Relaxed structures from a DFT study of these cases:
- bulk tetragonal (P42/nmc) ZrO2; clamped to the polar phase's lattice in its (100) plane, pseudocubic indices, fourfold axis in the plane along the polar phase's long axis
- bulk rock-salt TiN; stress-free
- a shorted capacitor of tetragonal (P42/nmc) ZrO2 (100) between Ti-ended TiN(111) electrodes; 8 cation planes thick, clamped to the polar phase's lattice, pseudocubic indices, fourfold axis in the plane along the polar phase's long axis, rock-salt TiN strained to fit the film, abrupt single-domain model

They can include metastable forms, forms that only their symmetry keeps from distorting, and reference structures, such as a clean host or a free molecule. Many lattices were held, and may come from another functional. Learned potentials proposed many of the starting structures, and made any amorphous part.

A periodic stack of film and electrode (30 N, 96 O, 40 Ti and 48 Zr atoms), relaxed in r2SCAN+rVV10 with its third lattice vector free:
214
Lattice="5.2694 0 0 0 15.1772 0 1.1088 2.2083 29.9413" pbc="T T T"
Zr 5.123 10.246 0.078
Zr 2.51 12.67 0.083
Zr 2.825 2.559 0.183
Zr 0.142 5.174 0.173
O 1.267 1.467 1.125
O 1.676 4.044 1.127
O 3.86 6.24 1.138
O 1.3 9.01 1.139
O 4.315 3.686 1.183
O 3.92 8.819 1.17
O 3.704 11.385 1.242
O 1.077 11.517 1.215
O 3.957 13.878 1.16
O 1.307 14.061 1.239
O 3.883 1.191 1.392
O 1.213 6.521 1.388
Zr 5.168 7.742 2.42
Zr 2.51 10.123 2.431
Zr 2.566 15.157 2.445
Zr 5.173 12.75 2.467
Zr 0.095 2.499 2.555
Zr 2.71 5.185 2.557
O 1.664 1.306 3.74
O 1.129 3.845 3.716
O 3.762 3.868 3.744
O 4.292 6.406 3.731
O 1.026 8.875 3.733
O 3.658 8.955 3.739
O 3.674 14.006 3.746
O 1.594 11.389 3.778
O 4.233 11.504 3.81
O 1.036 13.927 3.78
O 4.332 1.396 3.911
O 1.691 6.303 3.907
Zr 2.728 2.588 5.032
Zr 5.353 5.117 5.014
Zr 5.279 10.199 5.012
Zr 2.641 12.68 5.017
Zr 2.679 7.67 5.064
Zr 5.316 15.208 5.086
O 1.081 1.325 6.314
O 4.296 3.835 6.273
O 1.657 3.869 6.262
O 3.717 6.377 6.294
O 1.615 8.925 6.295
O 4.257 8.903 6.283
O 1.046 11.448 6.302
O 3.678 11.433 6.318
O 1.624 13.973 6.301
O 4.247 13.953 6.303
O 3.699 1.326 6.369
O 1.066 6.376 6.354
Zr 5.283 2.574 7.581
Zr 2.658 5.123 7.56
Zr 5.287 7.647 7.572
Zr 2.649 10.177 7.58
Zr 5.283 12.7 7.582
Zr 2.642 15.231 7.595
O 3.693 3.84 8.808
O 1.066 3.855 8.821
O 4.261 6.383 8.844
O 1.065 8.906 8.845
O 3.696 8.91 8.834
O 1.617 11.439 8.848
O 1.046 13.973 8.83
O 1.615 1.314 8.872
O 4.257 1.328 8.885
O 1.635 6.372 8.865
O 4.255 11.436 8.86
O 3.69 13.963 8.85
Zr 2.667 2.596 10.111
Zr 5.308 5.115 10.099
Zr 2.669 7.646 10.112
Zr 5.302 10.167 10.113
Zr 2.663 12.698 10.122
Zr 5.289 15.221 10.134
O 4.25 3.841 11.324
O 1.613 13.968 11.34
O 1.02 1.298 11.432
O 3.65 1.332 11.42
O 1.598 3.843 11.379
O 1.056 6.371 11.395
O 3.702 6.391 11.392
O 1.635 8.897 11.391
O 4.272 8.911 11.377
O 1.065 11.419 11.399
O 3.692 11.441 11.41
O 4.231 13.967 11.4
Zr 2.63 5.138 12.609
Zr 5.267 12.673 12.63
Zr 5.217 2.579 12.662
Zr 5.305 7.664 12.678
Zr 2.669 10.145 12.682
Zr 2.592 15.229 12.678
O 3.612 3.769 13.781
O 0.984 14.041 13.786
O 4.182 1.298 13.95
O 4.273 6.337 13.949
O 1.641 6.417 13.917
O 3.715 8.839 13.885
O 1.084 8.955 13.915
O 1.545 1.321 13.977
O 1.011 3.86 13.955
O 4.288 11.388 13.953
O 1.65 11.469 13.96
O 3.652 13.937 13.963
Zr 2.58 2.666 15.137
Zr 5.233 15.156 15.135
Zr 2.776 7.593 15.229
Zr 5.381 5.187 15.252
Zr 5.434 10.219 15.261
Zr 2.777 12.602 15.273
O 4.063 3.974 16.301
O 1.461 13.822 16.305
O 3.628 1.481 16.513
O 1.371 6.281 16.459
O 3.99 6.465 16.536
O 1.599 8.827 16.478
O 4.241 8.959 16.454
O 4.025 11.523 16.52
O 1.409 3.698 16.569
O 1.375 11.333 16.554
O 4.082 14.103 16.556
O 0.998 16.299 16.564
Zr 5.122 2.606 17.511
Zr 2.53 15.17 17.519
Zr 5.436 7.674 17.612
Zr 2.82 10.099 17.616
Zr 2.748 5.171 17.718
Zr 5.409 12.667 17.741
O 3.721 3.583 18.954
O 1.072 5.096 18.985
O 3.718 12.903 18.992
O 1.087 14.347 18.956
O 1.009 2.146 19.134
O 3.664 15.828 19.11
Ti 4.609 5.205 20.204
Ti 1.857 6.695 20.225
Ti 1.979 12.767 20.217
Ti 1.894 3.664 20.312
Ti 4.51 8.283 20.273
Ti 1.874 9.733 20.29
Ti 4.488 11.311 20.258
Ti 4.542 14.297 20.319
Ti 4.495 2.144 20.373
Ti 1.874 15.822 20.371
N 2.757 8.223 21.33
N 5.385 9.782 21.343
N 5.411 3.674 21.407
N 2.794 5.199 21.363
N 5.393 6.722 21.36
N 2.758 11.274 21.389
N 5.429 12.788 21.399
N 2.784 14.296 21.419
N 2.757 2.149 21.46
N 5.394 15.818 21.46
Ti 3.637 6.718 22.534
Ti 1.015 8.234 22.54
Ti 1.033 2.157 22.617
Ti 3.658 3.683 22.582
Ti 1.007 5.202 22.566
Ti 3.643 9.757 22.561
Ti 1.001 11.279 22.567
Ti 3.633 12.789 22.605
Ti 1.033 14.298 22.612
Ti 3.667 15.813 22.637
N 4.529 2.161 23.845
N 1.893 3.681 23.818
N 4.526 5.202 23.791
N 1.89 6.73 23.78
N 4.518 8.247 23.789
N 1.885 9.759 23.802
N 4.528 11.27 23.817
N 1.9 12.78 23.833
N 4.537 14.293 23.847
N 1.895 15.809 23.855
Ti 2.752 5.205 25.019
Ti 5.388 6.726 24.998
Ti 2.752 8.242 25.023
Ti 5.422 9.75 25.03
Ti 2.778 2.16 25.07
Ti 5.397 3.679 25.054
Ti 2.784 11.26 25.067
Ti 5.412 12.783 25.073
Ti 2.771 14.305 25.096
Ti 5.419 15.822 25.102
N 3.645 3.688 26.228
N 1.029 5.213 26.175
N 3.661 6.722 26.176
N 1.002 8.243 26.216
N 3.626 9.752 26.236
N 1.027 11.265 26.246
N 0.991 2.163 26.273
N 3.67 12.757 26.291
N 1.028 14.316 26.305
N 3.662 15.817 26.276
Ti 1.892 3.698 27.323
Ti 4.561 5.218 27.262
Ti 1.91 6.718 27.265
Ti 4.512 8.243 27.316
Ti 1.912 12.806 27.345
Ti 4.445 2.157 27.432
Ti 1.807 9.773 27.417
Ti 4.568 11.228 27.376
Ti 4.544 14.256 27.363
Ti 1.928 15.844 27.412
O 2.777 5.217 28.5
O 5.389 6.711 28.526
O 5.336 9.635 28.643
O 2.714 2.265 28.652
O 5.333 3.782 28.681
O 2.698 8.197 28.679
Zr 3.643 9.882 29.893
Zr 6.307 17.377 29.92
